Relaxed crystal structures

LuMo2Ga4 (I4/mmm), relaxed in r2SCAN:
{"group": "I4/mmm", "cell": {"a": 6.554, "c": 5.362}, "sites": [["Lu", "2a", 0, 0, 0], ["Mo", "4d", 0, 0.5, 0.25], ["Ga", "8h", 0.306, 0.306, 0]]}

MoGa3 (I4/mmm), relaxed in r2SCAN:
{"group": "I4/mmm", "cell": {"a": 3.784, "c": 8.409}, "sites": [["Mo", "2a", 0, 0, 0], ["Ga", "2b", 0, 0, 0.5], ["Ga", "4d", 0, 0.5, 0.25]]}

MoGaGe (I4mm), relaxed in r2SCAN:
{"group": "I4mm", "cell": {"a": 3.283, "c": 8.426}, "sites": [["Mo", "2a", 0, 0, 0], ["Ga", "2a", 0, 0, 0.329], ["Ge", "2a", 0, 0, 0.6557]]}

MoCuGa4 (I4/mmm), relaxed in r2SCAN:
{"group": "I4/mmm", "cell": {"a": 6.182, "c": 5.46}, "sites": [["Mo", "2a", 0, 0, 0], ["Cu", "2b", 0, 0, 0.5], ["Ga", "8f", 0.25, 0.25, 0.25]]}

MoZnGa4 (I4/mmm), relaxed in r2SCAN:
{"group": "I4/mmm", "cell": {"a": 6.324, "c": 5.424}, "sites": [["Mo", "2a", 0, 0, 0], ["Zn", "2b", 0, 0, 0.5], ["Ga", "8f", 0.25, 0.25, 0.25]]}

MoCu2Ga4 (I4/mmm), relaxed in r2SCAN:
{"group": "I4/mmm", "cell": {"a": 5.551, "c": 6.923}, "sites": [["Mo", "2a", 0, 0, 0], ["Cu", "4c", 0, 0.5, 0], ["Ga", "8f", 0.25, 0.25, 0.25]]}

LuGa5 (Cmmm), relaxed in r2SCAN:
{"group": "Cmmm", "cell": {"a": 4.114, "b": 12.035, "c": 4.375}, "sites": [["Lu", "2a", 0, 0, 0], ["Ga", "2c", 0.5, 0, 0.5], ["Ga", "4i", 0, 0.3211, 0], ["Ga", "4j", 0, 0.1722, 0.5]]}

LuGa2 (P6/mmm), relaxed in PBEsol:
{"group": "P6/mmm", "cell": {"a": 4.299, "c": 3.443}, "sites": [["Lu", "1a", 0, 0, 0], ["Ga", "2d", "1/3", "2/3", 0.5]]}

MoGa3Ge (R-3m), relaxed in r2SCAN:
{"group": "R-3m", "cell": {"a": 8.277, "c": 4.962}, "sites": [["Mo", "3a", 0, 0, 0], ["Ge", "3b", 0, 0, 0.5], ["Ga", "9d", 0.5, 0, 0.5]]}

Li2MoGa4 (I4/mmm), relaxed in r2SCAN:
{"group": "I4/mmm", "cell": {"a": 5.742, "c": 6.683}, "sites": [["Mo", "2a", 0, 0, 0], ["Li", "4c", 0, 0.5, 0], ["Ga", "8f", 0.25, 0.25, 0.25]]}
